Relaxed surfaces of Au6CuAl2 (P-62m)

Miller indices refer to the conventional cell with roughly a = 7.3 Å, c = 3.1 Å. A slab's termination, or an adsorbate's site, needn't be the most stable one. Unless it was free, the lattice is the bulk crystal's, which may come from another functional.

A (11-21) slab (16 Al, 48 Au and 8 Cu atoms), relaxed in RPBE with the first 28 atoms held:
72
Lattice="8.1131 0 0 4.3434 15.634 0 0 0 23.9214" pbc="T T F"
Au 8.085 0.038 10.141
Au 10.256 7.855 10.141
Au 2.043 4.852 10.248
Au 5.063 7.147 10.248
Au 4.215 12.669 10.248
Au 7.235 14.964 10.248
Au 6.32 2.359 10.536
Au 8.492 10.176 10.536
Cu 4.685 4.511 10.748
Cu 6.856 12.328 10.748
Al 1.885 1.078 11.961
Al 8.741 6.29 11.961
Al 4.057 8.895 11.961
Al 10.913 14.107 11.961
Au 4.656 0.547 12.264
Au 8.512 3.477 12.264
Au 6.828 8.364 12.264
Au 10.683 11.294 12.264
Au 3.4 6.201 12.566
Au 5.571 14.018 12.566
Au 3.3 3.198 12.673
Au 6.32 5.494 12.673
Au 5.471 11.015 12.673
Au 8.492 13.311 12.673
Au 7.576 0.706 12.962
Au 9.748 8.523 12.962
Cu 5.941 2.857 13.173
Cu 8.113 10.674 13.173
Al 7.276 4.571 7.386
Au 5.716 6.622 7.386
Al 9.448 12.388 7.386
Au 7.888 14.439 7.386
Au 7.064 1.949 7.517
Au 1.695 4.026 7.45
Au 9.236 9.766 7.517
Au 3.867 11.843 7.45
Au 1.723 1.001 7.714
Au 4.731 3.845 7.741
Au 3.895 8.818 7.714
Au 6.903 11.662 7.741
Al 4.58 1.127 7.848
Al 6.752 8.944 7.848
Au 8.593 6.923 7.898
Au 10.765 14.74 7.898
Cu 3.241 6.142 8.234
Cu 5.413 13.959 8.234
Al 8.733 2.668 9.485
Al 10.905 10.485 9.485
Au 3.404 2.233 9.881
Au 7.211 5.14 9.945
Au 5.576 10.05 9.881
Au 9.383 12.957 9.945
Al 4.024 1.813 14.865
Al 8.129 2.857 14.861
Al 4.331 5.74 14.898
Cu 1.966 6.591 14.853
Al 6.195 9.63 14.865
Al 10.3 10.674 14.861
Al 6.503 13.557 14.898
Cu 4.138 14.408 14.853
Au 1.583 0.836 15.329
Au 3.755 8.653 15.329
Au 2.49 3.887 15.485
Au 4.662 11.704 15.485
Au 6.457 0.9 15.61
Au 8.628 8.717 15.61
Au 5.615 3.705 15.729
Au 8.09 5.232 15.728
Au 6.211 7.216 15.682
Au 7.787 11.522 15.729
Au 10.262 13.049 15.728
Au 8.383 15.033 15.682
